Relaxed surfaces of Sc6As5Te (C2/m)

Miller indices refer to the conventional cell with roughly a = 6.8 Å, b = 11.8 Å, c = 6.8 Å, beta = 109.5°. A slab's termination, or an adsorbate's site, needn't be the most stable one. Unless it was free, the lattice is the bulk crystal's, which may come from another functional.

A (10-1) slab with N added as an adsorbate (15 As, 1 N, 18 Sc and 3 Te atoms), relaxed in RPBE with the first 23 atoms held:
37
Lattice="7.923 0 0 0 11.8835 0 0 0 20.7657" pbc="T T F"
Te 1.981 5.942 5.953
As 5.94 1.926 6.247
As 5.94 9.957 6.247
Sc 3.912 0 6.327
As 1.974 1.983 6.258
As 5.935 5.942 6.269
As 1.974 9.9 6.258
Sc 0.029 0 6.493
Sc 4.056 3.853 6.493
Sc 7.816 3.863 6.481
Sc 4.056 8.03 6.493
Sc 7.816 8.02 6.481
As 0 0 9.133
Te 3.961 0 9.133
Sc 1.885 2.067 9.105
As 0 4.036 9.133
As 3.961 3.957 9.133
Sc 5.907 5.942 9.074
As 0 7.847 9.133
As 3.961 7.927 9.133
Sc 1.885 9.816 9.105
Sc 6.038 2.067 9.161
Sc 6.038 9.816 9.161
Sc 2.018 5.942 9.184
Sc 7.797 0.063 11.77
Sc 3.874 3.841 11.77
Sc 0.1 3.853 11.784
Sc 4.125 0.061 11.945
As 1.989 5.741 11.881
Sc 0.265 8.018 11.935
Sc 3.71 8.029 11.922
As 1.985 1.909 11.963
As 5.954 2.031 12.023
As 5.951 9.904 11.997
As 1.986 10.251 11.992
Te 5.942 5.957 12.3
N 1.986 8.535 12.844

A (10-1) slab with N added as an adsorbate (15 As, 1 N, 18 Sc and 3 Te atoms), relaxed in RPBE with the first 23 atoms held:
37
Lattice="7.923 0 0 0 11.8835 0 0 0 20.7657" pbc="T T F"
Te 1.981 5.942 5.953
As 5.94 1.926 6.247
As 5.94 9.957 6.247
Sc 3.912 0 6.327
As 1.974 1.983 6.258
As 5.935 5.942 6.269
As 1.974 9.9 6.258
Sc 0.029 0 6.493
Sc 4.056 3.853 6.493
Sc 7.816 3.863 6.481
Sc 4.056 8.03 6.493
Sc 7.816 8.02 6.481
As 0 0 9.133
Te 3.961 0 9.133
Sc 1.885 2.067 9.105
As 0 4.036 9.133
As 3.961 3.957 9.133
Sc 5.907 5.942 9.074
As 0 7.847 9.133
As 3.961 7.927 9.133
Sc 1.885 9.816 9.105
Sc 6.038 2.067 9.161
Sc 6.038 9.816 9.161
Sc 2.017 5.942 9.18
Sc 0.155 3.882 11.794
Sc 3.82 3.868 11.781
Sc 0.155 8.002 11.794
Sc 3.82 8.016 11.781
Sc 7.815 0 11.857
Sc 4.11 0 12.027
As 1.984 1.934 12.001
As 5.954 2.154 11.966
As 1.991 5.942 11.985
As 5.954 9.73 11.966
As 1.984 9.949 12.001
Te 5.942 5.942 12.295
N 5.986 0 12.744

A (10-1) slab with N added as an adsorbate (15 As, 1 N, 18 Sc and 3 Te atoms), relaxed in RPBE with the first 23 atoms held:
37
Lattice="7.923 0 0 0 11.8835 0 0 0 20.7657" pbc="T T F"
Te 1.981 5.942 5.953
As 5.94 1.926 6.247
As 5.94 9.957 6.247
Sc 3.912 0 6.327
As 1.974 1.983 6.258
As 5.935 5.942 6.269
As 1.974 9.9 6.258
Sc 0.029 0 6.493
Sc 4.056 3.853 6.493
Sc 7.816 3.863 6.481
Sc 4.056 8.03 6.493
Sc 7.816 8.02 6.481
As 0 0 9.133
Te 3.961 0 9.133
Sc 1.885 2.067 9.105
As 0 4.036 9.133
As 3.961 3.957 9.133
Sc 5.907 5.942 9.074
As 0 7.847 9.133
As 3.961 7.927 9.133
Sc 1.885 9.816 9.105
Sc 6.038 2.067 9.161
Sc 6.038 9.816 9.161
Sc 2.046 5.942 9.56
N 3.04 5.942 11.387
Sc 7.872 0 11.771
Sc 7.858 3.714 11.811
Sc 3.803 4.049 11.799
Sc 3.803 7.834 11.799
Sc 7.858 8.169 11.811
Sc 3.927 0 11.944
As 1.955 1.949 11.993
As 5.863 1.936 11.996
As 1.955 9.934 11.993
As 5.863 9.947 11.996
As 1.405 5.942 12.474
Te 6.005 5.942 12.646

A (10-1) slab (15 As, 18 Sc and 3 Te atoms), relaxed in RPBE with the first 23 atoms held:
36
Lattice="7.923 0 0 0 11.8835 0 0 0 20.7657" pbc="T T F"
Te 1.981 5.942 5.953
As 5.94 1.926 6.247
As 5.94 9.957 6.247
Sc 3.912 0 6.327
As 1.974 1.983 6.258
As 5.935 5.942 6.269
As 1.974 9.9 6.258
Sc 0.029 0 6.493
Sc 4.056 3.853 6.493
Sc 7.816 3.863 6.481
Sc 4.056 8.03 6.493
Sc 7.816 8.02 6.481
As 0 0 9.133
Te 3.961 0 9.133
Sc 1.885 2.067 9.105
As 0 4.036 9.133
As 3.961 3.957 9.133
Sc 5.907 5.942 9.074
As 0 7.847 9.133
As 3.961 7.927 9.133
Sc 1.885 9.816 9.105
Sc 6.038 2.067 9.161
Sc 6.038 9.816 9.161
Sc 2.015 5.942 9.193
Sc 7.886 0 11.772
Sc 0.103 3.857 11.782
Sc 3.859 3.852 11.77
Sc 0.103 8.026 11.782
Sc 3.859 8.032 11.77
Sc 4.006 0 11.944
As 1.976 1.922 12.016
As 5.943 1.985 12.008
As 1.98 5.942 12.002
As 5.943 9.898 12.008
As 1.976 9.961 12.016
Te 5.935 5.942 12.302

A (131) slab (15 As, 18 Sc and 3 Te atoms), relaxed in RPBE:
36
Lattice="8.8555 0 0 3.5403 10.648 0 0 0 20.7818" pbc="T T F"
Te 5.315 7.101 7.208
As 8.851 0.016 7.524
As 3.542 1.784 7.505
As 7.095 3.545 7.525
As 1.806 5.311 7.529
As 8.828 8.892 7.509
Sc 6.226 0.899 7.589
Sc 8.115 6.15 7.742
Sc 11.375 8.052 7.749
Sc 6.23 9.9 7.736
Sc 9.723 2.665 7.759
Sc 4.406 4.309 7.757
Te 6.2 0.891 10.391
Sc 3.414 1.829 10.412
As 9.698 2.686 10.413
Sc 7.107 3.669 10.39
As 4.417 4.45 10.395
Sc 1.785 5.329 10.35
As 7.97 6.215 10.391
Sc 5.3 7.101 10.431
As 2.667 7.98 10.387
Sc 8.833 8.761 10.392
As 6.242 9.744 10.369
Sc 3.671 10.601 10.37
Sc 0.854 2.53 13.046
Sc 4.564 4.378 13.033
Sc 7.824 6.28 13.04
Sc 11.534 8.121 13.025
Sc 6.217 9.765 13.023
Sc 6.173 0.883 13.193
As 3.549 1.766 13.257
As 7.112 3.538 13.273
As 5.278 7.119 13.253
As 8.845 8.885 13.256
As 3.542 10.646 13.277
Te 10.624 5.329 13.574

A (131) slab with N added as an adsorbate (15 As, 1 N, 18 Sc and 3 Te atoms), relaxed in RPBE with the first 23 atoms held:
37
Lattice="8.8555 0 0 3.5403 10.648 0 0 0 20.7818" pbc="T T F"
Te 5.315 7.101 5.958
As 8.851 0.016 6.274
Sc 6.226 0.899 6.339
As 3.542 1.784 6.255
As 7.095 3.545 6.275
As 1.806 5.311 6.279
As 8.828 8.892 6.259
Sc 9.723 2.665 6.509
Sc 4.406 4.309 6.507
Sc 8.115 6.15 6.492
Sc 11.375 8.052 6.499
Sc 6.23 9.9 6.486
Te 6.2 0.891 9.141
Sc 7.107 3.669 9.14
As 4.417 4.45 9.145
Sc 1.785 5.329 9.1
As 7.97 6.215 9.141
As 2.667 7.98 9.137
Sc 8.833 8.761 9.142
As 6.242 9.744 9.119
Sc 3.671 10.601 9.12
Sc 3.414 1.829 9.162
As 9.698 2.686 9.163
Sc 5.293 7.103 9.169
Sc 1.014 2.489 11.801
Sc 11.482 8.141 11.774
Sc 6.224 9.799 11.773
Sc 4.706 4.496 11.936
Sc 7.677 6.165 11.926
As 5.18 7.316 11.874
As 8.855 0.013 11.98
Sc 6.131 0.736 11.953
As 3.606 1.776 12.016
As 7.246 3.27 11.986
As 8.803 8.841 12.029
Te 10.613 5.332 12.31
N 6.481 4.806 12.838

A (131) slab with N added as an adsorbate (15 As, 1 N, 18 Sc and 3 Te atoms), relaxed in RPBE with the first 23 atoms held:
37
Lattice="8.8555 0 0 3.5403 10.648 0 0 0 20.7818" pbc="T T F"
Te 5.315 7.101 5.958
As 8.851 0.016 6.274
Sc 6.226 0.899 6.339
As 3.542 1.784 6.255
As 7.095 3.545 6.275
As 1.806 5.311 6.279
As 8.828 8.892 6.259
Sc 9.723 2.665 6.509
Sc 4.406 4.309 6.507
Sc 8.115 6.15 6.492
Sc 11.375 8.052 6.499
Sc 6.23 9.9 6.486
Te 6.2 0.891 9.141
Sc 7.107 3.669 9.14
As 4.417 4.45 9.145
Sc 1.785 5.329 9.1
As 7.97 6.215 9.141
As 2.667 7.98 9.137
Sc 8.833 8.761 9.142
As 6.242 9.744 9.119
Sc 3.671 10.601 9.12
Sc 3.414 1.829 9.162
As 9.698 2.686 9.163
Sc 5.296 7.091 9.214
N 3.358 2.091 11.214
Sc 1.286 2.398 11.791
Sc 4.424 3.897 11.783
Sc 7.788 6.203 11.791
Sc 2.733 8.088 11.771
Sc 6.286 9.689 11.82
Sc 6.311 0.829 11.999
As 7.131 3.461 11.966
As 5.294 7.097 11.998
As 8.903 8.828 11.98
As 3.622 10.618 11.997
Te 1.788 5.29 12.306
As 3.675 1.521 13.076

A (131) slab (20 As, 24 Sc and 4 Te atoms), relaxed in r2SCAN:
48
Lattice="8.7583 0 0 3.5035 10.5278 0 0 0 23.4793" pbc="T T F"
Te 5.257 7.023 7.218
As 8.754 0.012 7.533
As 3.504 1.756 7.522
As 7.014 3.501 7.522
As 1.783 5.252 7.463
As 8.732 8.794 7.525
Sc 6.153 0.886 7.616
Sc 8.015 6.086 7.741
Sc 9.612 2.622 7.764
Sc 4.365 4.256 7.761
Sc 11.258 7.971 7.762
Sc 6.165 9.78 7.771
Sc 1.774 5.266 10.183
Sc 7.032 3.628 10.327
Sc 8.732 8.657 10.343
Sc 3.63 10.481 10.33
Te 6.13 0.878 10.409
Sc 3.376 1.809 10.358
As 9.595 2.646 10.404
As 4.379 4.396 10.385
As 7.876 6.145 10.38
Sc 5.243 7.018 10.371
As 2.639 7.895 10.386
As 6.17 9.633 10.395
As 3.503 1.748 13.094
As 7.046 3.498 13.075
Sc 4.507 4.335 13.122
Te 1.752 5.266 13.07
Sc 7.756 6.191 13.149
As 5.216 7.039 13.085
Sc 11.412 8.015 13.136
As 8.747 8.777 13.094
Sc 6.143 9.654 13.108
As 3.51 10.526 13.1
Sc 0.851 2.516 13.153
Sc 6.109 0.879 13.297
Sc 8.626 0.058 15.739
Sc 3.517 1.888 15.718
Sc 7.028 3.522 15.715
Sc 5.222 6.892 15.708
Sc 8.887 8.701 15.718
Sc 10.488 5.258 15.863
As 7.887 6.133 15.946
As 6.1 0.893 16.017
As 9.627 2.643 15.957
As 4.379 4.388 15.957
As 2.654 7.878 15.954
Te 6.129 9.649 16.262

A (10-1) slab (20 As, 24 Sc and 4 Te atoms), relaxed in r2SCAN:
48
Lattice="7.8363 0 0 0 11.7503 0 0 0 23.4698" pbc="T T F"
Te 1.961 5.875 7.207
As 5.877 1.902 7.519
As 1.954 1.955 7.525
As 5.872 5.875 7.455
As 1.954 9.795 7.525
As 5.877 9.848 7.519
Sc 3.877 0 7.617
Sc 7.741 3.815 7.737
Sc 7.741 7.935 7.737
Sc 0.028 0 7.783
Sc 4.004 3.802 7.752
Sc 4.004 7.948 7.752
Sc 5.845 5.875 10.158
Sc 1.867 2.05 10.32
Sc 1.867 9.701 10.32
As 0 0 10.411
Te 3.92 0 10.411
Sc 5.972 2.045 10.357
As 3.914 3.908 10.376
As 0.005 3.982 10.376
Sc 1.991 5.875 10.363
As 0.005 7.769 10.376
As 3.914 7.842 10.376
Sc 5.972 9.705 10.357
Sc 7.808 0 13.107
As 1.958 1.893 13.094
As 5.886 1.967 13.094
Sc 0.096 3.826 13.15
Sc 3.827 3.83 13.113
As 1.963 5.875 13.059
Te 5.879 5.875 13.058
Sc 0.096 7.925 13.15
Sc 3.827 7.92 13.113
As 5.886 9.784 13.094
As 1.958 9.857 13.094
Sc 3.954 0 13.311
Sc 2.058 2.06 15.732
Sc 5.795 2.073 15.718
Sc 1.935 5.875 15.687
Sc 2.058 9.69 15.732
Sc 5.795 9.677 15.718
As 0.009 3.92 15.945
Sc 5.922 5.875 15.853
As 0.009 7.83 15.945
As 3.928 0 16.015
As 3.922 3.973 15.951
As 3.922 7.777 15.951
Te 0.002 0 16.263
